Relaxed point defects in GeSe2 (P21/c)

Each is one defect in a periodic cell, named by the atoms that it adds and removes. Nearby atoms may have rearranged, and its site needn't be the most stable one. Unless it was free, the lattice is the bulk crystal's, which may come from another functional.

One interstitial Ni atom (Ge32NiSe64, charge +3, atomic moments summing to 1.1 μB), relaxed in r2SCAN+rVV10:
97
Lattice="6.8346 0 11.8585 7.235 0 -11.8267 0 16.9374 0" pbc="T T T"
Se 7.746 11.184 -10.627
Se 8.364 0.333 -9.591
Ge 6.001 16.921 -9.454
Ge 5.956 10.97 -9.085
Ge 8.31 2.442 -8.547
Ge 8.296 8.497 -8.213
Se 5.947 8.83 -8.037
Se 6.016 12.62 -7.402
Se 5.192 16.347 -7.289
Se 9.483 10.291 -7.19
Se 6.507 2.777 -7.08
Se 8.873 6.472 -7.077
Se 5.398 10.444 -4.762
Se 7.756 14.239 -4.756
Se 4.163 14.109 -4.681
Se 11.252 14.208 -4.678
Se 4.768 6.635 -4.583
Se 9.041 0.617 -4.513
Se 8.187 4.329 -4.359
Se 8.314 8.134 -3.783
Se 11.837 3.066 -3.57
Ge 5.964 8.471 -3.582
Ge 2.528 2.637 -3.4
Se 4.885 2.932 -3.356
Ge 9.513 2.631 -3.333
Ge 9.46 13.74 -3.192
Ge 5.97 14.422 -3.209
Ge 2.434 13.768 -3.096
Ge 11.856 5.287 -2.757
Ge 4.905 5.211 -2.726
Ge 8.332 6.009 -2.716
Ge 4.693 11.071 -2.575
Ge 11.816 11.11 -2.545
Se 9.466 11.491 -2.457
Ge 8.269 0.027 -2.342
Se 2.365 11.53 -2.336
Se 5.935 16.545 -2.139
Se 6.03 12.757 -1.546
Se 5.174 9.053 -1.41
Se 12.986 12.866 -1.425
Se 12.249 9.113 -1.331
Se 9.441 15.151 -1.298
Se 8.761 2.02 -1.166
Se 1.568 2.21 -1.231
Se 10.101 5.679 -1.215
Se 6.542 5.815 -1.16
Se 2.476 15.19 -1.187
Se 3.091 5.616 -1.146
Ni 3.075 3.6 0.297
Se 7.561 11.215 1.206
Se 3.98 11.342 1.19
Se 5.408 14.773 1.189
Se 12.358 14.927 1.235
Se 4.494 1.66 1.296
Se 11.673 1.773 1.326
Se 11.012 11.302 1.269
Se 1.799 7.927 1.405
Se 8.929 7.915 1.407
Se 0.999 4.105 1.522
Se 8.112 4.159 1.488
Se 4.443 5.083 1.925
Se 8.164 0.408 2.072
Ge 5.889 16.772 2.312
Se 11.696 5.461 2.452
Ge 2.252 5.918 2.555
Ge 9.355 5.888 2.566
Ge 5.739 10.952 2.705
Ge 2.22 11.709 2.744
Ge 9.236 11.704 2.799
Ge 8.129 2.527 3.173
Ge 4.586 3.034 3.21
Ge 11.642 3.216 3.188
Ge 4.549 14.277 3.362
Ge 11.568 14.332 3.395
Se 2.201 13.947 3.513
Ge 8.058 8.462 3.56
Se 9.229 13.933 3.589
Se 5.704 8.787 3.676
Se 5.766 12.545 4.452
Se 5.06 16.324 4.486
Se 6.343 2.737 4.721
Se 9.882 2.785 4.715
Se 8.571 6.471 4.729
Se 9.179 10.264 4.666
Se 2.838 2.889 4.769
Se 4.722 6.775 7.245
Se 5.491 10.517 7.17
Se 7.558 14.275 7.212
Se 8.903 0.561 7.426
Se 8.156 4.371 7.39
Se 8.256 8.095 8.282
Ge 5.909 8.521 8.37
Ge 5.743 14.515 8.718
Ge 8.096 5.913 9.169
Ge 8.119 0.008 9.612
Se 5.763 16.649 9.769
Se 6.31 5.697 10.682

One interstitial Fe atom (FeGe32Se64, charge +2, atomic moments summing to 3.8 μB), relaxed in r2SCAN+rVV10:
97
Lattice="6.8346 0 11.8585 7.235 0 -11.8267 0 16.9374 0" pbc="T T T"
Se 7.666 10.944 -10.77
Se 8.344 0.374 -9.658
Ge 6.004 16.931 -9.47
Ge 5.957 10.923 -9.09
Ge 8.327 2.503 -8.604
Ge 8.277 8.441 -8.219
Se 5.936 8.814 -8.003
Se 6.195 12.625 -7.484
Se 9.453 10.357 -7.279
Se 5.247 16.338 -7.287
Se 6.539 2.697 -7.066
Se 8.863 6.492 -7.025
Se 5.382 10.502 -4.717
Se 4.149 14.007 -4.744
Se 7.703 14.149 -4.675
Se 4.762 6.68 -4.64
Se 11.139 14.174 -4.645
Se 9.051 0.606 -4.486
Se 8.207 4.327 -4.395
Se 8.318 8.131 -3.754
Ge 5.97 8.457 -3.625
Se 4.802 3.035 -3.519
Se 11.831 3.02 -3.473
Ge 9.49 2.636 -3.317
Ge 2.461 2.683 -3.348
Ge 2.375 13.808 -3.207
Ge 5.884 14.474 -3.222
Ge 9.41 13.742 -3.08
Ge 4.78 5.274 -2.74
Ge 11.828 5.26 -2.708
Ge 8.289 5.981 -2.723
Ge 4.696 11.017 -2.534
Ge 11.723 11.071 -2.505
Ge 8.21 0.043 -2.336
Se 9.39 11.499 -2.337
Se 5.838 16.613 -2.24
Se 2.445 11.732 -1.991
Se 5.917 12.816 -1.463
Se 12.99 12.805 -1.453
Se 5.197 8.995 -1.423
Se 12.147 9.042 -1.352
Se 2.459 15.233 -1.329
Se 8.653 2.044 -1.168
Se 1.645 2.124 -1.172
Se 3.021 5.609 -1.181
Se 10.041 5.652 -1.196
Se 6.485 5.793 -1.193
Se 9.36 15.197 -1.23
Fe 3.748 13.35 0.001
Se 4.046 10.945 1.094
Se 4.664 1.766 1.237
Se 5.759 14.821 1.171
Se 12.338 14.927 1.227
Se 7.575 11.239 1.289
Se 11.007 11.286 1.294
Se 11.639 1.779 1.358
Se 1.816 7.837 1.439
Se 8.895 7.878 1.478
Se 8.066 4.141 1.557
Se 1.007 4.177 1.577
Ge 5.864 0.033 2.316
Se 8.21 0.339 2.294
Se 4.679 5.408 2.382
Se 2.362 13.885 2.382
Se 11.691 5.451 2.458
Ge 2.185 11.495 2.505
Ge 2.349 5.838 2.626
Ge 9.354 5.839 2.624
Ge 5.775 10.869 2.759
Ge 9.285 11.661 2.882
Ge 4.638 3.175 3.157
Ge 11.68 3.215 3.231
Ge 4.629 14.279 3.206
Ge 8.157 2.518 3.257
Ge 11.643 14.312 3.411
Ge 8.085 8.408 3.647
Se 9.314 13.882 3.688
Se 5.727 8.758 3.793
Se 4.87 16.302 4.396
Se 5.508 12.493 4.459
Se 6.312 2.644 4.735
Se 2.888 2.804 4.709
Se 9.217 10.212 4.733
Se 9.91 2.854 4.777
Se 8.563 6.408 4.795
Se 7.474 14.191 7.126
Se 4.634 6.692 7.242
Se 5.26 10.478 7.162
Se 8.794 0.635 7.367
Se 7.995 4.37 7.468
Se 8.129 8.152 8.212
Ge 5.78 8.478 8.323
Ge 5.698 14.426 8.679
Ge 8.081 5.987 9.184
Ge 7.961 0.158 9.53
Se 5.675 16.559 9.739
Se 6.274 5.762 10.698

One interstitial Fe atom (FeGe32Se64, charge +4), relaxed in r2SCAN+rVV10:
97
Lattice="6.8346 0 11.8585 7.235 0 -11.8267 0 16.9374 0" pbc="T T T"
Se 7.842 11.136 -10.597
Ge 6.085 16.918 -9.577
Se 8.609 0.399 -9.18
Ge 6.029 10.97 -9.07
Ge 8.25 2.607 -8.319
Ge 8.316 8.495 -8.198
Se 5.973 8.826 -8.041
Se 6.192 12.603 -7.365
Se 5.491 16.389 -7.352
Se 9.581 10.215 -7.159
Se 8.906 6.445 -7.104
Se 6.376 2.858 -6.985
Se 10.061 3.112 -6.921
Se 5.355 10.399 -4.729
Se 7.791 14.229 -4.682
Se 4.206 14.137 -4.639
Se 11.27 14.112 -4.642
Se 9.011 0.562 -4.515
Se 4.678 6.585 -4.514
Se 8.116 4.284 -4.358
Se 8.24 8.089 -3.779
Se 11.827 3.051 -3.676
Ge 2.439 2.65 -3.454
Ge 5.896 8.433 -3.538
Ge 9.509 2.599 -3.404
Se 4.785 2.867 -3.134
Ge 9.488 13.72 -3.121
Ge 2.459 13.806 -3.076
Ge 6.003 14.396 -3.149
Ge 11.798 5.265 -2.846
Ge 8.276 5.976 -2.721
Ge 4.84 5.183 -2.648
Ge 4.684 11.062 -2.549
Ge 11.806 11.086 -2.519
Se 9.472 11.485 -2.362
Se 2.379 11.592 -2.266
Ge 8.302 16.935 -2.306
Se 5.975 16.516 -2.066
Se 6.099 12.69 -1.534
Se 1.287 2.347 -1.354
Se 5.135 9.041 -1.368
Se 13.107 12.776 -1.439
Se 10.077 5.632 -1.26
Se 12.215 9.059 -1.341
Se 9.527 15.175 -1.255
Se 8.802 2.051 -1.217
Se 2.448 15.275 -1.177
Se 2.948 5.563 -1.13
Se 6.506 5.806 -1.128
Fe 2.809 3.463 0.232
Se 11.964 1.844 1.196
Se 4.063 11.445 1.245
Se 7.662 11.358 1.223
Se 5.349 14.694 1.249
Se 12.577 14.885 1.188
Se 3.435 1.568 1.257
Se 11.133 11.429 1.271
Se 8.137 4.307 1.44
Se 1.785 7.948 1.388
Se 9.057 8.029 1.391
Se 0.956 4.047 1.497
Se 7.928 0.687 1.638
Se 4.257 4.772 1.633
Se 11.722 5.445 2.441
Ge 2.208 5.925 2.504
Ge 6.173 16.434 2.475
Ge 9.407 6.007 2.558
Ge 5.857 11.036 2.723
Ge 2.284 11.65 2.8
Ge 9.355 11.813 2.799
Ge 8.037 2.651 3.063
Ge 11.621 3.201 3.13
Ge 4.382 2.891 3.161
Ge 11.809 14.307 3.392
Ge 8.169 8.597 3.539
Ge 4.505 14.201 3.471
Se 5.816 8.861 3.642
Se 9.455 14.061 3.59
Se 2.183 13.883 3.653
Se 9.843 2.528 4.549
Se 5.908 12.612 4.498
Se 5.134 16.312 4.531
Se 6.242 2.7 4.598
Se 8.648 6.59 4.715
Se 9.294 10.376 4.665
Se 4.691 6.761 7.176
Se 5.424 10.507 7.167
Se 7.593 14.324 7.23
Se 8.218 4.42 7.262
Se 8.793 0.565 7.417
Se 8.205 8.115 8.261
Ge 5.844 8.507 8.343
Ge 5.767 14.435 8.733
Ge 8.045 5.92 9.078
Ge 8.014 0.031 9.611
Se 5.684 16.591 9.783
Se 6.265 5.636 10.585

One interstitial Fe atom (FeGe32Se64, atomic moments summing to 2.3 μB), loosely relaxed in r2SCAN+rVV10:
97
Lattice="6.8346 0 11.8585 7.235 0 -11.8267 0 16.9374 0" pbc="T T T"
Se 7.76 11.197 -10.587
Se 8.129 4.152 -10.248
Se 8.413 0.341 -9.552
Ge 6.052 16.929 -9.455
Ge 5.955 11.018 -9.066
Ge 8.343 2.475 -8.535
Ge 8.236 8.515 -8.174
Se 5.894 8.88 -8.016
Se 6 12.665 -7.391
Se 5.174 16.375 -7.31
Se 9.475 10.272 -7.159
Se 6.546 2.723 -7.028
Se 8.806 6.509 -7.023
Se 5.466 10.477 -4.71
Se 4.15 14.077 -4.67
Se 11.201 14.12 -4.651
Se 7.746 14.187 -4.706
Se 4.822 6.694 -4.638
Se 9.081 0.571 -4.485
Se 8.248 4.309 -4.386
Se 8.332 8.113 -3.673
Se 4.802 2.984 -3.473
Se 11.867 3.016 -3.533
Ge 5.982 8.483 -3.55
Ge 2.449 2.645 -3.424
Ge 9.53 2.594 -3.325
Ge 5.946 14.405 -3.187
Ge 9.437 13.708 -3.123
Ge 2.4 13.753 -3.103
Ge 4.84 5.244 -2.782
Ge 11.843 5.25 -2.76
Ge 8.318 5.948 -2.697
Ge 4.695 11.084 -2.543
Ge 11.755 11.08 -2.532
Se 9.416 11.464 -2.361
Se 2.361 11.509 -2.345
Ge 8.254 16.933 -2.318
Se 5.912 16.557 -2.185
Se 5.995 12.774 -1.487
Se 13.026 12.791 -1.466
Se 5.147 9.047 -1.391
Se 12.213 9.05 -1.37
Se 1.535 2.252 -1.255
Se 8.754 2.001 -1.16
Se 10.096 5.611 -1.196
Se 3.065 5.731 -1.218
Se 6.509 5.717 -1.184
Se 9.41 15.139 -1.246
Se 2.45 15.189 -1.217
Fe 3.021 3.699 0.248
Se 4.488 1.872 1.092
Se 7.58 11.166 1.191
Se 3.98 11.251 1.22
Se 12.388 14.937 1.235
Se 11.796 1.823 1.321
Se 11.041 11.344 1.26
Se 5.463 14.851 1.277
Se 1.697 7.909 1.445
Se 8.98 7.897 1.411
Se 8.15 4.168 1.489
Se 4.414 5.284 1.975
Se 8.345 0.336 2.127
Se 11.744 5.465 2.449
Ge 5.921 16.915 2.454
Ge 2.188 5.909 2.601
Ge 9.402 5.867 2.579
Ge 5.771 10.927 2.707
Ge 2.251 11.698 2.779
Ge 9.246 11.697 2.774
Ge 8.215 2.458 3.12
Ge 4.649 3.121 3.056
Ge 11.719 3.224 3.216
Ge 4.642 14.299 3.411
Ge 11.548 14.353 3.383
Se 2.28 13.924 3.543
Se 9.21 13.941 3.528
Ge 8.107 8.459 3.557
Se 5.756 8.753 3.666
Se 5.847 12.513 4.432
Se 6.385 2.706 4.615
Se 9.246 10.256 4.645
Se 2.932 2.905 4.701
Se 9.92 2.86 4.7
Se 8.6 6.466 4.731
Se 5.158 16.186 4.708
Se 5.321 10.498 7.133
Se 4.64 6.707 7.211
Se 7.544 14.242 7.177
Se 8.838 0.567 7.399
Se 8.053 4.365 7.364
Se 8.149 8.141 8.146
Ge 5.801 8.497 8.292
Ge 5.734 14.449 8.688
Ge 8.093 5.971 9.09
Ge 8.065 0.027 9.605
Se 5.71 16.589 9.731
Se 6.315 5.726 10.633

One interstitial Fe atom (FeGe32Se64, charge -2, atomic moments summing to 3.6 μB), relaxed in r2SCAN+rVV10:
97
Lattice="6.8346 0 11.8585 7.235 0 -11.8267 0 16.9374 0" pbc="T T T"
Se 7.769 11.291 -10.627
Se 8.355 0.44 -9.619
Ge 6.01 0.054 -9.463
Ge 6.073 10.99 -9.091
Ge 8.377 2.603 -8.608
Se 6.085 8.924 -7.967
Ge 8.55 9.013 -7.852
Se 6.013 12.707 -7.408
Se 5.161 16.409 -7.317
Se 6.571 2.779 -7.079
Se 8.998 6.731 -7.06
Se 8.852 10.658 -6.036
Se 5.363 10.395 -4.8
Se 4.102 14.005 -4.783
Se 7.741 14.141 -4.787
Se 4.851 6.587 -4.749
Se 11.18 14.017 -4.698
Se 9.08 0.564 -4.565
Se 8.343 4.347 -4.477
Se 4.843 2.901 -3.666
Se 8.326 8.081 -3.732
Ge 5.955 8.411 -3.648
Se 11.869 2.964 -3.485
Ge 2.496 2.563 -3.412
Ge 9.517 2.589 -3.386
Ge 5.907 14.335 -3.307
Ge 2.359 13.664 -3.211
Ge 9.397 13.668 -3.171
Ge 4.831 5.142 -2.888
Ge 11.879 5.212 -2.732
Ge 8.313 5.935 -2.735
Ge 4.651 11 -2.613
Ge 11.787 11.046 -2.485
Se 2.305 11.431 -2.439
Ge 8.197 16.905 -2.433
Se 9.448 11.464 -2.311
Se 5.858 16.509 -2.337
Se 5.905 12.762 -1.572
Se 5.151 8.982 -1.473
Se 13.047 12.782 -1.437
Se 8.659 1.971 -1.256
Se 3.142 5.455 -1.26
Se 6.492 5.628 -1.268
Se 12.219 9.024 -1.316
Se 2.358 15.112 -1.339
Se 9.375 15.148 -1.325
Se 1.724 1.978 -1.238
Se 10.087 5.591 -1.22
Se 3.977 11.312 0.776
Se 1.968 7.711 0.938
Se 7.635 11.321 1.081
Se 5.297 14.947 1.215
Se 12.322 15.008 1.223
Se 4.703 1.77 1.335
Se 11.698 1.872 1.329
Se 11.053 11.344 1.328
Se 8.945 7.898 1.377
Se 8.181 4.135 1.483
Se 1.109 4.293 1.6
Fe 2.334 9.897 1.914
Se 8.23 0.382 2.213
Ge 5.659 10.989 2.314
Se 4.708 5.471 2.407
Ge 5.885 16.912 2.388
Se 11.709 5.553 2.539
Ge 9.354 5.898 2.589
Ge 2.37 6.112 2.58
Ge 9.23 11.703 2.776
Ge 8.191 2.536 3.21
Ge 4.673 3.254 3.178
Ge 11.712 3.286 3.217
Se 5.575 8.823 3.327
Ge 4.397 14.366 3.355
Ge 11.554 14.356 3.391
Ge 7.928 8.492 3.459
Se 9.201 13.941 3.56
Se 2.129 13.962 3.646
Ge 2.672 11.525 3.84
Se 5.494 12.407 4.253
Se 8.997 10.269 4.64
Se 5.134 16.303 4.553
Se 6.392 2.736 4.728
Se 2.938 2.802 4.723
Se 9.937 2.888 4.743
Se 8.394 6.504 4.674
Se 7.478 14.143 7.09
Se 4.668 6.682 7.248
Se 5.409 10.446 7.202
Se 8.817 0.544 7.298
Se 8.045 4.306 7.441
Se 8.192 8.057 8.269
Ge 5.845 8.439 8.372
Ge 5.707 14.361 8.648
Ge 8.146 5.876 9.2
Ge 8.021 16.908 9.474
Se 5.677 16.542 9.606
Se 6.32 5.665 10.696

One interstitial Fe atom (FeGe32Se64, charge -4), loosely relaxed in r2SCAN+rVV10:
97
Lattice="6.8346 0 11.8585 7.235 0 -11.8267 0 16.9374 0" pbc="T T T"
Se 7.865 11.136 -10.616
Se 8.388 0.475 -9.618
Ge 6.047 0.052 -9.456
Ge 6.069 10.948 -9.175
Ge 8.42 2.652 -8.615
Se 9.297 14.008 -8.227
Se 6.035 8.92 -7.981
Ge 8.477 9.037 -7.893
Se 6.039 12.675 -7.46
Se 5.213 16.383 -7.317
Se 6.61 2.803 -7.093
Se 8.943 6.751 -7.125
Se 8.908 10.677 -6.068
Se 4.132 14.043 -4.808
Se 7.742 14.121 -4.771
Se 4.874 6.589 -4.679
Se 5.461 10.363 -4.744
Se 11.182 14.008 -4.71
Se 9.078 0.567 -4.573
Se 8.381 4.378 -4.451
Se 8.368 8.083 -3.654
Se 4.886 2.883 -3.574
Se 11.901 2.948 -3.516
Ge 5.979 8.401 -3.501
Ge 2.534 2.548 -3.379
Ge 9.545 2.591 -3.396
Ge 2.356 13.644 -3.293
Ge 5.906 14.343 -3.286
Ge 9.412 13.654 -3.169
Ge 4.873 5.142 -2.831
Ge 11.897 5.2 -2.751
Ge 8.369 5.94 -2.671
Ge 4.648 11.005 -2.603
Se 2.284 11.402 -2.579
Ge 11.805 11.034 -2.489
Ge 8.215 16.918 -2.426
Se 9.463 11.46 -2.281
Se 5.876 16.531 -2.323
Se 5.826 12.796 -1.526
Se 13.089 12.767 -1.455
Se 2.331 15.059 -1.383
Se 8.694 1.987 -1.252
Se 12.226 9.007 -1.324
Se 5.091 9.067 -1.339
Se 9.39 15.149 -1.333
Se 1.728 1.944 -1.219
Se 3.162 5.486 -1.224
Se 6.533 5.631 -1.209
Se 10.156 5.557 -1.182
Se 3.791 11.225 0.647
Se 1.927 7.917 0.947
Se 7.617 11.161 1.198
Se 5.259 14.973 1.214
Se 12.39 15.005 1.22
Se 4.723 1.8 1.342
Se 8.949 7.845 1.341
Se 11.057 11.367 1.265
Se 11.712 1.856 1.355
Se 8.214 4.128 1.547
Se 1.15 4.312 1.57
Se 8.218 0.353 2.243
Fe 2.477 9.902 2.194
Ge 5.473 10.81 2.191
Ge 5.868 16.928 2.402
Se 11.726 5.547 2.528
Se 4.727 5.599 2.46
Ge 2.352 6.227 2.488
Ge 9.346 5.97 2.638
Ge 9.286 11.614 2.851
Ge 8.204 2.521 3.239
Ge 4.716 3.349 3.159
Ge 11.723 3.312 3.223
Se 4.476 8.957 3.193
Ge 11.576 14.332 3.374
Ge 4.354 14.379 3.358
Ge 7.734 8.575 3.479
Se 9.227 13.943 3.451
Ge 2.605 11.573 3.759
Se 5.281 12.311 4.156
Se 5.117 16.315 4.569
Se 6.392 2.736 4.743
Se 2.978 2.841 4.716
Se 8.527 6.504 4.733
Se 9.367 10.193 4.652
Se 9.984 2.79 4.755
Se 7.471 14.151 7.021
Se 4.691 6.672 7.229
Se 5.407 10.439 7.186
Se 8.859 0.539 7.297
Se 8.138 4.303 7.443
Se 8.208 8.055 8.243
Ge 5.858 8.434 8.359
Ge 5.726 14.345 8.62
Ge 8.185 5.883 9.198
Ge 8.031 16.891 9.457
Se 5.679 16.541 9.554
Se 6.343 5.664 10.675

One interstitial Fe atom (FeGe32Se64, charge -3, atomic moments summing to 1.1 μB), loosely relaxed in r2SCAN+rVV10:
97
Lattice="6.8346 0 11.8585 7.235 0 -11.8267 0 16.9374 0" pbc="T T T"
Se 7.924 11.203 -10.521
Se 8.384 0.463 -9.616
Ge 6.039 0.054 -9.451
Ge 6.065 10.946 -9.14
Ge 8.392 2.634 -8.608
Se 9.29 13.991 -8.256
Se 6.067 8.89 -7.992
Ge 8.495 9.006 -7.885
Se 6.026 12.664 -7.442
Se 5.203 16.372 -7.313
Se 6.595 2.795 -7.076
Se 8.979 6.747 -7.124
Se 8.916 10.662 -6.096
Se 5.457 10.367 -4.759
Se 4.134 14.041 -4.802
Se 7.753 14.119 -4.77
Se 4.873 6.589 -4.679
Se 11.18 14.007 -4.711
Se 9.085 0.564 -4.569
Se 8.371 4.368 -4.44
Se 4.885 2.889 -3.58
Se 8.362 8.085 -3.648
Ge 5.986 8.398 -3.553
Se 11.902 2.956 -3.517
Ge 2.532 2.554 -3.384
Ge 9.55 2.586 -3.39
Ge 2.355 13.646 -3.29
Ge 5.915 14.347 -3.291
Ge 9.416 13.659 -3.159
Ge 4.879 5.139 -2.822
Ge 11.897 5.203 -2.745
Ge 8.365 5.932 -2.669
Ge 4.652 10.989 -2.608
Se 2.295 11.399 -2.584
Ge 11.799 11.044 -2.489
Ge 8.219 16.916 -2.425
Se 9.454 11.454 -2.297
Se 5.877 16.526 -2.317
Se 5.844 12.78 -1.548
Se 13.073 12.785 -1.462
Se 5.11 9.005 -1.406
Se 2.332 15.06 -1.385
Se 12.239 9.026 -1.317
Se 9.395 15.152 -1.325
Se 1.726 1.946 -1.225
Se 8.698 1.981 -1.248
Se 3.154 5.45 -1.227
Se 6.532 5.64 -1.201
Se 10.154 5.573 -1.181
Se 3.808 11.297 0.644
Se 1.94 7.879 0.933
Se 7.618 11.178 1.198
Se 5.259 14.989 1.212
Se 12.38 15.004 1.227
Se 4.699 1.811 1.349
Se 8.928 7.847 1.342
Se 11.078 11.357 1.26
Se 11.703 1.854 1.354
Se 8.203 4.127 1.541
Se 1.13 4.297 1.571
Fe 2.486 9.858 2.142
Se 8.216 0.361 2.242
Ge 5.481 10.874 2.191
Ge 5.87 0.008 2.397
Se 4.726 5.561 2.434
Se 11.702 5.533 2.525
Ge 2.359 6.173 2.493
Ge 9.325 5.968 2.637
Ge 9.302 11.611 2.848
Ge 8.202 2.53 3.238
Ge 4.692 3.329 3.175
Ge 11.713 3.303 3.229
Se 4.483 9.02 3.227
Ge 4.344 14.415 3.345
Ge 11.569 14.326 3.376
Ge 7.733 8.573 3.484
Se 9.222 13.931 3.457
Ge 2.647 11.604 3.767
Se 5.246 12.345 4.174
Se 9.386 10.17 4.635
Se 5.094 16.336 4.56
Se 6.382 2.746 4.738
Se 2.95 2.851 4.72
Se 8.506 6.505 4.732
Se 9.975 2.79 4.762
Se 7.469 14.156 7.025
Se 4.69 6.686 7.245
Se 5.418 10.44 7.198
Se 8.862 0.544 7.295
Se 8.141 4.308 7.43
Se 8.221 8.052 8.257
Ge 5.874 8.436 8.372
Ge 5.723 14.358 8.615
Ge 8.182 5.874 9.194
Ge 8.031 16.895 9.452
Se 5.68 16.544 9.556
Se 6.346 5.659 10.677

One interstitial Fe atom (FeGe32Se64, charge -1, atomic moments summing to 2.8 μB), loosely relaxed in r2SCAN+rVV10:
97
Lattice="6.8346 0 11.8585 7.235 0 -11.8267 0 16.9374 0" pbc="T T T"
Se 7.78 11.25 -10.671
Se 8.361 0.504 -9.687
Ge 6.026 0.068 -9.491
Ge 6.049 11.007 -9.158
Ge 8.397 2.646 -8.625
Se 6.076 8.915 -8.059
Ge 8.491 9.038 -7.896
Se 5.971 12.67 -7.437
Se 5.203 16.409 -7.336
Se 6.586 2.797 -7.109
Se 9.022 6.832 -7.049
Se 8.909 10.62 -6.061
Se 5.383 10.381 -4.802
Se 4.093 14.044 -4.785
Se 7.712 14.152 -4.77
Se 4.834 6.591 -4.698
Se 11.154 14.039 -4.715
Se 9.033 0.567 -4.56
Se 8.311 4.367 -4.459
Se 4.834 2.909 -3.642
Se 8.313 8.093 -3.641
Ge 5.945 8.411 -3.608
Se 11.841 2.965 -3.501
Ge 2.486 2.559 -3.418
Ge 9.49 2.592 -3.39
Ge 5.88 14.362 -3.29
Ge 2.337 13.674 -3.234
Ge 9.386 13.679 -3.171
Ge 4.828 5.138 -2.843
Ge 11.849 5.205 -2.726
Ge 8.296 5.924 -2.691
Ge 4.63 11.002 -2.635
Ge 11.777 11.052 -2.493
Se 2.288 11.433 -2.485
Ge 8.186 16.916 -2.41
Se 9.435 11.465 -2.337
Se 5.847 16.514 -2.281
Se 5.894 12.747 -1.59
Se 5.101 8.996 -1.457
Se 13.037 12.797 -1.464
Se 3.085 5.386 -1.259
Se 12.198 9.03 -1.319
Se 2.321 15.099 -1.348
Se 9.377 15.152 -1.324
Se 1.706 1.982 -1.246
Se 8.652 1.989 -1.247
Se 6.473 5.629 -1.218
Se 10.075 5.567 -1.189
Se 3.899 11.314 0.796
Se 2.412 7.851 1.036
Se 7.61 11.385 1.061
Se 5.31 14.905 1.23
Se 12.369 15.01 1.197
Se 11.676 1.867 1.318
Se 11.025 11.344 1.272
Se 4.7 1.737 1.373
Se 8.988 7.898 1.371
Se 8.144 4.129 1.529
Se 1.166 4.396 1.627
Fe 2.343 9.986 2.009
Se 8.244 0.358 2.207
Ge 5.655 10.915 2.264
Ge 5.904 16.881 2.4
Se 4.794 5.424 2.52
Se 11.708 5.541 2.508
Ge 9.36 5.892 2.59
Ge 2.498 6.139 2.648
Ge 9.23 11.744 2.747
Ge 8.194 2.503 3.235
Ge 4.698 3.19 3.244
Ge 11.708 3.282 3.204
Se 5.624 8.771 3.296
Ge 4.387 14.349 3.349
Ge 11.579 14.372 3.356
Ge 7.988 8.508 3.45
Se 9.217 13.989 3.501
Se 2.109 13.889 3.601
Ge 2.698 11.534 3.853
Se 5.299 12.276 4.255
Se 9.016 10.316 4.613
Se 5.139 16.254 4.565
Se 9.952 2.875 4.746
Se 8.448 6.539 4.688
Se 6.405 2.621 4.781
Se 2.923 2.791 4.752
Se 7.463 14.152 7.061
Se 5.425 10.444 7.207
Se 8.829 0.534 7.295
Se 4.645 6.681 7.261
Se 8.036 4.293 7.412
Se 8.179 8.045 8.268
Ge 5.834 8.432 8.377
Ge 5.695 14.375 8.619
Ge 8.118 5.855 9.173
Ge 8.009 16.913 9.464
Se 5.661 16.554 9.573
Se 6.308 5.634 10.687

One interstitial Fe atom (FeGe32Se64, charge +1, atomic moments summing to 2.9 μB), relaxed in r2SCAN+rVV10:
97
Lattice="6.8346 0 11.8585 7.235 0 -11.8267 0 16.9374 0" pbc="T T T"
Se 7.774 11.158 -10.608
Se 8.389 0.352 -9.537
Ge 6.032 16.922 -9.446
Ge 5.972 10.993 -9.076
Ge 8.298 2.482 -8.523
Ge 8.28 8.501 -8.206
Se 5.938 8.85 -8.036
Se 6.053 12.637 -7.395
Se 5.199 16.355 -7.29
Se 9.51 10.266 -7.186
Se 6.492 2.763 -7.039
Se 8.847 6.496 -7.045
Se 5.449 10.45 -4.737
Se 4.175 14.083 -4.671
Se 11.238 14.106 -4.673
Se 7.766 14.217 -4.719
Se 4.791 6.662 -4.617
Se 9.061 0.583 -4.489
Se 8.224 4.307 -4.379
Se 8.326 8.108 -3.727
Ge 5.976 8.464 -3.566
Se 11.858 3.025 -3.535
Ge 2.474 2.641 -3.398
Se 4.832 2.954 -3.415
Ge 9.523 2.603 -3.327
Ge 5.97 14.401 -3.19
Ge 9.46 13.723 -3.149
Ge 2.426 13.752 -3.107
Ge 4.845 5.226 -2.756
Ge 11.854 5.254 -2.751
Ge 8.324 5.964 -2.712
Ge 4.714 11.072 -2.564
Ge 11.785 11.094 -2.541
Se 9.444 11.478 -2.399
Se 2.386 11.517 -2.33
Ge 8.27 16.931 -2.317
Se 5.93 16.541 -2.157
Se 6.062 12.738 -1.523
Se 5.17 9.045 -1.4
Se 12.207 9.072 -1.36
Se 13.049 12.795 -1.449
Se 9.459 15.147 -1.265
Se 8.75 2.007 -1.165
Se 1.517 2.194 -1.245
Se 10.094 5.627 -1.207
Se 3.08 5.662 -1.159
Se 6.519 5.764 -1.188
Se 2.434 15.192 -1.221
Fe 3.034 3.609 0.274
Se 7.594 11.203 1.209
Se 4.01 11.339 1.198
Se 5.367 14.842 1.166
Se 12.401 14.926 1.243
Se 4.626 1.803 1.261
Se 11.728 1.778 1.316
Se 11.052 11.337 1.263
Se 1.76 7.897 1.413
Se 8.933 7.905 1.406
Se 8.092 4.182 1.492
Se 0.931 4.123 1.553
Se 4.453 5.211 1.997
Se 8.148 0.412 2.114
Ge 5.84 16.848 2.291
Se 11.689 5.455 2.44
Ge 2.216 5.896 2.582
Ge 9.354 5.886 2.582
Ge 5.776 10.988 2.709
Ge 2.25 11.686 2.752
Ge 9.273 11.697 2.792
Ge 8.128 2.546 3.175
Ge 4.635 3.141 3.208
Ge 11.666 3.212 3.188
Ge 4.553 14.3 3.341
Ge 11.593 14.329 3.398
Se 2.214 13.928 3.506
Ge 8.08 8.482 3.559
Se 9.257 13.933 3.566
Se 5.734 8.822 3.68
Se 5.83 12.609 4.425
Se 5.017 16.35 4.465
Se 6.366 2.768 4.746
Se 9.892 2.802 4.702
Se 8.557 6.485 4.734
Se 9.244 10.254 4.657
Se 2.866 2.919 4.755
Se 5.377 10.49 7.143
Se 4.683 6.713 7.225
Se 7.565 14.244 7.181
Se 8.853 0.578 7.396
Se 8.11 4.38 7.386
Se 8.185 8.12 8.23
Ge 5.837 8.497 8.326
Ge 5.751 14.433 8.69
Ge 8.109 5.946 9.15
Ge 8.058 0.009 9.58
Se 5.714 16.58 9.717
Se 6.312 5.71 10.661
